Relaxed structures from a DFT study of Co on Si's site at the Frank partial of interstitial type in Si (Fd-3m)

They can include metastable forms and reference structures, such as a clean host or a free molecule. Learned potentials proposed many of the starting structures, and made any amorphous part.

The defect in the perfect supercell (CoSi575, charge -1), relaxed in r2SCAN:
576
Lattice="20.0042 -18.8602 0 20.0042 18.8602 0 0 0 15.3993" pbc="T T T"
Si 20.006 -16.502 0
Si 22.227 -15.716 0
Si 15.555 -13.369 0
Si 22.225 -13.359 0
Si 17.777 -12.578 0
Si 24.445 -12.572 -0.001
Si 11.112 -10.224 0
Si 17.777 -10.219 0
Si 24.444 -10.216 0.001
Si 13.334 -9.434 0
Si 19.999 -9.431 0.001
Si 13.335 -7.075 0
Si 19.998 -7.072 0.001
Si 26.666 -7.073 0.003
Si 8.892 -6.289 0
Si 15.556 -6.286 0
Si 22.221 -6.289 0.001
Si 8.893 -3.93 0
Si 15.557 -3.927 0
Si 22.226 -3.931 0
Si 4.452 -3.143 0.001
Si 11.114 -3.14 0
Si 17.779 -3.139 0
Si 4.45 -0.785 0
Si 11.114 -0.781 0
Si 17.779 -0.78 0
Si 24.45 -0.793 0
Si 37.795 -0.785 0.001
Si 0.007 0.002 0.001
Si 6.671 0.005 0
Si 13.335 0.009 0
Si 20.003 0.002 0
Si 26.672 2.345 -0.001
Si 6.67 2.363 -0.001
Si 13.333 2.368 -0.001
Si 20.001 2.361 0
Si 22.226 3.142 0
Si 35.559 3.132 -0.001
Si 8.891 3.156 -0.001
Si 15.554 3.157 0.001
Si 15.551 5.517 -0.002
Si 22.225 5.5 0
Si 28.896 5.485 -0.001
Si 17.776 6.296 -0.002
Si 24.449 6.282 0
Si 31.116 6.277 -0.001
Si 24.449 8.64 0
Si 20.002 9.433 0
Si 26.673 9.424 0
Si 20.013 11.79 0.001
Si 26.675 11.783 0
Si 15.579 12.576 0.007
Si 22.235 12.573 0.002
Si 22.235 14.931 0.002
Si 17.801 15.721 0
Si 32.224 -6.287 1.825
Si 18.891 -15.72 1.925
Si 18.89 -13.362 1.925
Si 25.561 -13.354 1.924
Si 14.444 -12.581 1.924
Si 21.112 -12.574 1.925
Si 14.444 -10.222 1.925
Si 21.111 -10.216 1.926
Si 27.783 -10.207 1.918
Si 16.666 -9.432 1.925
Si 23.332 -9.43 1.925
Si 30.007 -9.416 1.911
Si 10.003 -7.077 1.924
Si 16.666 -7.073 1.926
Si 23.329 -7.072 1.93
Si 29.991 -7.059 1.882
Si 12.224 -6.287 1.924
Si 18.887 -6.285 1.926
Si 25.551 -6.295 1.923
Si 5.562 -3.931 1.926
Si 12.225 -3.928 1.925
Si 18.89 -3.926 1.926
Si 25.562 -3.938 1.923
Si 32.22 -3.943 1.917
Si 27.791 -3.164 1.91
Si 34.444 -3.158 1.915
Si 7.783 -3.142 1.926
Si 14.446 -3.139 1.925
Si 21.114 -3.143 1.925
Si 1.117 -0.785 1.926
Si 7.783 -0.783 1.925
Si 14.446 -0.78 1.925
Si 21.114 -0.785 1.926
Si 27.788 -0.808 1.919
Si 34.453 -0.801 1.922
Si 3.338 0.002 1.926
Si 10.004 0.008 1.925
Si 16.668 0.009 1.926
Si 23.339 -0.004 1.925
Si 30.021 -0.048 1.902
Si 36.674 -0.006 1.924
Si 30.013 2.32 1.913
Si 3.336 2.36 1.925
Si 10.002 2.367 1.923
Si 16.665 2.368 1.925
Si 23.337 2.354 1.925
Si 36.673 2.351 1.925
Si 5.558 3.148 1.925
Si 18.89 3.15 1.925
Si 25.562 3.135 1.924
Si 32.228 3.127 1.921
Si 12.223 3.162 1.922
Si 12.216 5.523 1.915
Si 18.887 5.508 1.924
Si 25.56 5.493 1.925
Si 32.227 5.487 1.923
Si 7.779 6.296 1.922
Si 14.431 6.333 1.907
Si 21.113 6.288 1.925
Si 27.785 6.275 1.924
Si 21.113 8.646 1.925
Si 27.784 8.635 1.925
Si 14.414 8.705 1.884
Si 16.656 9.44 1.916
Si 23.338 9.428 1.926
Si 30.006 9.424 1.925
Si 16.687 11.794 1.935
Si 23.343 11.786 1.927
Si 18.906 12.578 1.928
Si 25.565 12.57 1.927
Si 18.903 14.934 1.927
Si 21.124 15.718 1.927
Si 20.005 -16.504 3.85
Si 22.227 -15.716 3.85
Si 15.556 -13.365 3.85
Si 22.226 -13.358 3.85
Si 17.778 -12.576 3.85
Si 24.449 -12.571 3.849
Si 11.112 -10.225 3.849
Si 24.449 -10.213 3.849
Si 13.333 -9.434 3.85
Si 26.673 -9.428 3.846
Si 13.333 -7.075 3.849
Si 26.674 -7.07 3.845
Si 8.894 -6.289 3.85
Si 15.554 -6.285 3.85
Si 28.903 -6.294 3.834
Si 8.894 -3.93 3.85
Si 28.892 -3.938 3.846
Si 35.56 -3.93 3.844
Si 31.117 -3.158 3.846
Si 11.115 -3.14 3.85
Si 24.452 -3.149 3.847
Si 11.115 -0.78 3.849
Si 24.451 -0.792 3.849
Si 31.119 -0.803 3.847
Si 37.787 -0.788 3.849
Si 0.001 -0.001 3.85
Si 13.335 0.011 3.849
Si 26.678 -0.013 3.845
Si 33.34 -0.013 3.847
Si 26.674 2.345 3.848
Si 33.34 2.345 3.848
Si 6.67 2.361 3.85
Si 13.332 2.371 3.847
Si 28.901 3.119 3.841
Si 35.561 3.137 3.849
Si 8.891 3.151 3.85
Si 15.55 3.169 3.844
Si 8.889 5.509 3.848
Si 15.543 5.533 3.838
Si 28.897 5.481 3.845
Si 11.11 6.3 3.847
Si 17.773 6.297 3.847
Si 31.117 6.275 3.849
Si 11.104 8.657 3.842
Si 17.769 8.655 3.845
Si 13.326 9.446 3.84
Si 19.997 9.433 3.848
Si 13.317 11.798 3.803
Si 15.545 12.575 3.842
Si 17.781 15.715 3.849
Si 17.777 -10.218 3.85
Si 19.999 -9.43 3.851
Si 19.997 -7.071 3.853
Si 22.219 -6.288 3.853
Si 15.557 -3.926 3.85
Si 22.226 -3.93 3.85
Si 4.451 -3.143 3.851
Si 17.779 -3.137 3.851
Si 4.45 -0.785 3.85
Si 17.778 -0.777 3.852
Si 6.671 0.003 3.85
Si 20.003 0.004 3.85
Si 20 2.362 3.85
Si 22.226 3.142 3.85
Si 22.224 5.5 3.85
Si 24.449 6.281 3.85
Si 24.449 8.639 3.85
Si 26.674 9.422 3.851
Si 20.008 11.79 3.855
Si 26.677 11.781 3.85
Si 22.232 12.573 3.853
Si 22.233 14.931 3.852
Si 18.892 -15.719 5.775
Si 18.891 -13.361 5.775
Si 25.561 -13.355 5.775
Si 14.444 -12.579 5.775
Si 21.113 -12.573 5.775
Si 14.444 -10.221 5.775
Si 21.113 -10.215 5.775
Si 27.781 -10.21 5.775
Si 16.665 -9.431 5.775
Si 23.337 -9.429 5.775
Si 30.005 -9.424 5.775
Si 10.004 -7.078 5.775
Si 16.663 -7.072 5.775
Si 23.338 -7.071 5.775
Si 30.002 -7.068 5.775
Si 12.224 -6.287 5.775
Si 18.883 -6.285 5.775
Si 25.565 -6.291 5.775
Si 32.23 -6.291 5.775
Si 5.563 -3.931 5.775
Si 12.225 -3.927 5.775
Si 18.89 -3.926 5.775
Si 25.561 -3.934 5.775
Si 32.226 -3.937 5.775
Si 27.786 -3.154 5.775
Si 7.784 -3.142 5.775
Si 14.446 -3.137 5.775
Si 21.115 -3.143 5.775
Si 34.45 -3.15 5.774
Si 1.113 -0.786 5.775
Si 7.783 -0.784 5.775
Si 14.445 -0.777 5.775
Si 21.115 -0.784 5.775
Si 27.784 -0.797 5.775
Si 34.452 -0.793 5.774
Si 3.336 0.001 5.775
Si 10.004 0.006 5.775
Si 16.665 0.018 5.775
Si 23.341 -0.004 5.775
Si 30.008 -0.014 5.774
Si 36.674 -0.004 5.774
Si 30.007 2.342 5.774
Si 3.335 2.359 5.775
Si 10.002 2.365 5.775
Si 16.66 2.381 5.775
Si 23.339 2.354 5.775
Si 36.674 2.353 5.775
Si 5.557 3.147 5.775
Si 25.564 3.133 5.775
Si 32.229 3.131 5.774
Si 12.223 3.156 5.775
Si 18.887 3.152 5.775
Si 12.218 5.514 5.775
Si 18.884 5.51 5.775
Si 25.562 5.492 5.775
Si 32.228 5.49 5.775
Si 7.779 6.293 5.775
Si 14.439 6.306 5.775
Si 21.11 6.288 5.775
Si 27.788 6.268 5.775
Si 21.109 8.645 5.775
Si 27.786 8.63 5.775
Si 14.434 8.664 5.775
Si 16.661 9.436 5.775
Si 23.335 9.427 5.775
Si 30.006 9.423 5.775
Si 16.656 11.792 5.774
Si 23.345 11.785 5.774
Si 18.885 12.574 5.775
Si 25.567 12.57 5.775
Si 18.892 14.931 5.774
Si 21.117 15.716 5.775
Si 20.005 -16.504 7.7
Si 22.227 -15.716 7.7
Si 15.556 -13.365 7.7
Si 22.226 -13.358 7.7
Si 17.778 -12.576 7.699
Si 24.449 -12.571 7.7
Si 11.112 -10.225 7.7
Si 17.777 -10.218 7.699
Si 24.449 -10.213 7.701
Si 13.333 -9.434 7.7
Si 19.999 -9.43 7.699
Si 26.673 -9.428 7.704
Si 13.333 -7.075 7.7
Si 19.997 -7.071 7.697
Si 26.674 -7.07 7.705
Si 8.894 -6.289 7.7
Si 15.554 -6.285 7.7
Si 22.219 -6.288 7.697
Si 28.904 -6.294 7.717
Si 8.894 -3.93 7.7
Si 15.557 -3.926 7.699
Si 22.226 -3.93 7.7
Si 28.892 -3.938 7.704
Si 35.561 -3.93 7.704
Si 31.117 -3.157 7.703
Si 4.451 -3.143 7.698
Si 11.115 -3.14 7.7
Si 17.778 -3.137 7.698
Si 24.452 -3.149 7.702
Si 4.45 -0.785 7.699
Si 11.114 -0.78 7.7
Si 17.778 -0.777 7.698
Si 24.451 -0.792 7.701
Si 31.119 -0.803 7.702
Si 37.787 -0.788 7.7
Si 0.001 -0.001 7.7
Si 6.671 0.003 7.699
Si 13.335 0.011 7.701
Si 20.003 0.004 7.699
Si 26.678 -0.013 7.704
Si 33.34 -0.013 7.702
Si 26.674 2.345 7.702
Si 33.34 2.345 7.701
Si 6.67 2.362 7.7
Si 13.332 2.371 7.702
Si 20 2.362 7.699
Si 22.226 3.142 7.699
Si 28.901 3.119 7.708
Si 35.561 3.137 7.7
Si 8.891 3.151 7.7
Si 15.551 3.169 7.705
Si 8.889 5.509 7.702
Si 15.543 5.533 7.712
Si 22.224 5.5 7.699
Si 28.897 5.481 7.704
Si 11.11 6.3 7.702
Si 17.773 6.297 7.702
Si 24.449 6.281 7.699
Si 31.117 6.276 7.701
Si 24.449 8.639 7.699
Si 11.104 8.657 7.708
Si 17.77 8.655 7.704
Si 13.327 9.446 7.71
Si 19.998 9.433 7.701
Si 26.674 9.422 7.698
Si 13.317 11.798 7.748
Si 20.008 11.79 7.694
Si 26.677 11.781 7.699
Si 15.545 12.575 7.707
Si 22.232 12.573 7.696
Si 22.233 14.931 7.697
Si 17.781 15.715 7.7
Si 18.891 -15.719 9.624
Si 18.89 -13.362 9.624
Si 25.561 -13.354 9.626
Si 14.444 -12.581 9.625
Si 21.112 -12.574 9.624
Si 14.444 -10.222 9.625
Si 21.111 -10.216 9.623
Si 27.783 -10.207 9.632
Si 16.666 -9.432 9.624
Si 23.332 -9.43 9.624
Si 30.007 -9.416 9.639
Si 10.003 -7.077 9.625
Si 16.666 -7.073 9.624
Si 23.329 -7.072 9.62
Si 12.224 -6.287 9.625
Si 18.888 -6.285 9.623
Si 25.551 -6.295 9.628
Si 5.562 -3.931 9.623
Si 12.225 -3.928 9.625
Si 18.89 -3.926 9.623
Si 25.563 -3.938 9.626
Si 32.22 -3.942 9.632
Si 27.791 -3.164 9.639
Si 34.444 -3.157 9.633
Si 7.783 -3.142 9.624
Si 14.446 -3.139 9.625
Si 21.114 -3.143 9.624
Si 1.117 -0.785 9.623
Si 7.783 -0.783 9.624
Si 14.446 -0.78 9.625
Si 21.114 -0.785 9.624
Si 27.788 -0.808 9.63
Si 34.453 -0.8 9.627
Si 3.339 0.002 9.624
Si 10.004 0.008 9.625
Si 16.668 0.009 9.624
Si 23.339 -0.004 9.625
Si 30.021 -0.048 9.647
Si 36.674 -0.006 9.625
Si 30.013 2.32 9.636
Si 3.336 2.36 9.624
Si 10.002 2.367 9.627
Si 16.665 2.368 9.624
Si 23.337 2.354 9.624
Si 36.673 2.351 9.624
Si 5.558 3.148 9.625
Si 18.89 3.15 9.625
Si 25.562 3.135 9.625
Si 32.228 3.127 9.628
Si 12.223 3.162 9.628
Si 12.216 5.523 9.635
Si 18.887 5.508 9.626
Si 25.56 5.493 9.624
Si 32.227 5.487 9.626
Si 7.779 6.296 9.627
Si 14.431 6.333 9.643
Si 21.113 6.288 9.624
Si 27.785 6.275 9.626
Si 21.113 8.646 9.624
Si 27.784 8.635 9.624
Si 16.656 9.44 9.634
Si 23.338 9.428 9.624
Si 30.006 9.424 9.625
Si 16.688 11.793 9.614
Si 23.343 11.786 9.622
Si 18.906 12.578 9.621
Si 25.566 12.57 9.623
Si 18.903 14.934 9.622
Si 21.124 15.718 9.622
Si 29.992 -7.059 9.669
Si 32.225 -6.287 9.727
Si 14.414 8.706 9.666
Si 20.006 -16.502 11.549
Si 22.227 -15.715 11.549
Si 15.555 -13.369 11.549
Si 22.225 -13.359 11.549
Si 17.777 -12.578 11.549
Si 11.112 -10.224 11.549
Si 17.777 -10.219 11.549
Si 24.445 -10.216 11.549
Si 13.334 -9.434 11.549
Si 19.999 -9.431 11.549
Si 13.335 -7.075 11.55
Si 19.998 -7.072 11.548
Si 26.667 -7.072 11.548
Si 8.892 -6.289 11.549
Si 15.556 -6.286 11.549
Si 22.221 -6.289 11.548
Si 8.893 -3.93 11.549
Si 15.557 -3.927 11.549
Si 22.226 -3.931 11.549
Si 4.452 -3.143 11.548
Si 11.114 -3.14 11.549
Si 17.779 -3.139 11.549
Si 4.45 -0.785 11.549
Si 11.114 -0.781 11.55
Si 17.779 -0.78 11.549
Si 24.45 -0.793 11.549
Si 37.795 -0.784 11.548
Si 0.007 0.002 11.549
Si 6.671 0.005 11.549
Si 13.335 0.009 11.55
Si 20.003 0.002 11.549
Si 26.672 2.345 11.55
Si 20.001 2.361 11.549
Si 22.226 3.142 11.549
Si 15.554 3.157 11.549
Si 22.225 5.5 11.549
Si 24.449 6.282 11.549
Si 24.449 8.64 11.549
Si 20.002 9.433 11.55
Si 26.673 9.424 11.549
Si 20.014 11.79 11.548
Si 26.675 11.783 11.549
Si 15.58 12.577 11.54
Si 22.235 12.573 11.548
Si 22.235 14.931 11.548
Si 17.802 15.722 11.549
Si 24.445 -12.572 11.55
Si 26.662 -9.427 11.556
Si 28.895 -6.336 11.63
Si 28.897 -3.981 11.558
Si 35.587 -3.924 11.55
Si 31.144 -3.254 11.603
Si 24.451 -3.15 11.551
Si 31.132 -0.869 11.578
Si 26.675 -0.013 11.551
Si 33.336 -0.028 11.553
Si 33.338 2.335 11.552
Si 6.67 2.363 11.55
Si 13.333 2.368 11.55
Si 28.898 3.124 11.552
Si 35.559 3.132 11.55
Si 8.891 3.156 11.551
Si 8.889 5.515 11.555
Si 15.551 5.516 11.551
Si 28.896 5.485 11.55
Si 11.107 6.321 11.557
Si 17.776 6.296 11.551
Si 31.116 6.277 11.55
Si 11.092 8.683 11.586
Si 17.776 8.654 11.554
Si 13.299 9.526 11.608
Si 13.326 11.908 11.743
Si 18.894 -15.717 13.474
Si 18.891 -13.36 13.474
Si 25.558 -13.359 13.474
Si 14.444 -12.581 13.474
Si 21.113 -12.573 13.474
Si 14.445 -10.222 13.474
Si 21.111 -10.215 13.474
Si 27.787 -10.206 13.475
Si 16.666 -9.432 13.474
Si 23.333 -9.43 13.475
Si 29.968 -9.324 13.475
Si 10.002 -7.076 13.474
Si 16.666 -7.073 13.474
Si 23.331 -7.072 13.474
Si 30.214 -6.974 13.476
Si 12.224 -6.287 13.474
Si 18.888 -6.286 13.474
Si 25.553 -6.297 13.475
Co 33.949 -5.684 13.477
Si 32.313 -4.173 13.474
Si 5.561 -3.93 13.474
Si 12.225 -3.928 13.474
Si 18.89 -3.927 13.474
Si 25.564 -3.939 13.475
Si 27.793 -3.165 13.475
Si 7.783 -3.142 13.474
Si 14.446 -3.139 13.474
Si 21.114 -3.144 13.474
Si 34.457 -3.15 13.473
Si 1.117 -0.785 13.474
Si 7.782 -0.783 13.474
Si 14.446 -0.78 13.474
Si 21.114 -0.786 13.474
Si 27.784 -0.808 13.474
Si 34.464 -0.791 13.475
Si 3.338 0 13.474
Si 10.003 0.007 13.474
Si 16.668 0.009 13.474
Si 23.339 -0.004 13.474
Si 30.012 -0.033 13.474
Si 36.684 -0.004 13.474
Si 30.009 2.33 13.474
Si 3.335 2.357 13.474
Si 10.001 2.365 13.475
Si 16.665 2.368 13.475
Si 23.337 2.354 13.474
Si 36.677 2.354 13.474
Si 5.554 3.145 13.474
Si 18.89 3.149 13.474
Si 25.562 3.135 13.474
Si 32.227 3.128 13.474
Si 12.222 3.157 13.475
Si 12.217 5.516 13.474
Si 18.889 5.507 13.474
Si 25.56 5.493 13.474
Si 32.227 5.488 13.474
Si 7.769 6.299 13.474
Si 14.44 6.302 13.474
Si 21.114 6.288 13.474
Si 27.785 6.275 13.474
Si 21.115 8.645 13.474
Si 27.784 8.635 13.474
Si 14.432 8.658 13.474
Si 16.656 9.441 13.474
Si 23.339 9.428 13.474
Si 30.006 9.424 13.474
Si 16.69 11.799 13.474
Si 23.343 11.786 13.474
Si 18.911 12.58 13.474
Si 25.565 12.571 13.474
Si 18.908 14.935 13.474
Si 21.127 15.718 13.474
Si 13.323 11.906 15.207
Si 28.894 -6.336 15.32
Si 31.144 -3.254 15.345
Si 13.298 9.524 15.341
Si 26.662 -9.428 15.394
Si 28.897 -3.981 15.391
Si 35.586 -3.925 15.397
Si 24.451 -3.15 15.398
Si 31.131 -0.869 15.37
Si 26.675 -0.013 15.397
Si 33.336 -0.028 15.395
Si 33.338 2.335 15.396
Si 28.898 3.124 15.397
Si 8.889 5.514 15.394
Si 11.107 6.32 15.392
Si 11.091 8.682 15.363
Si 17.776 8.654 15.395
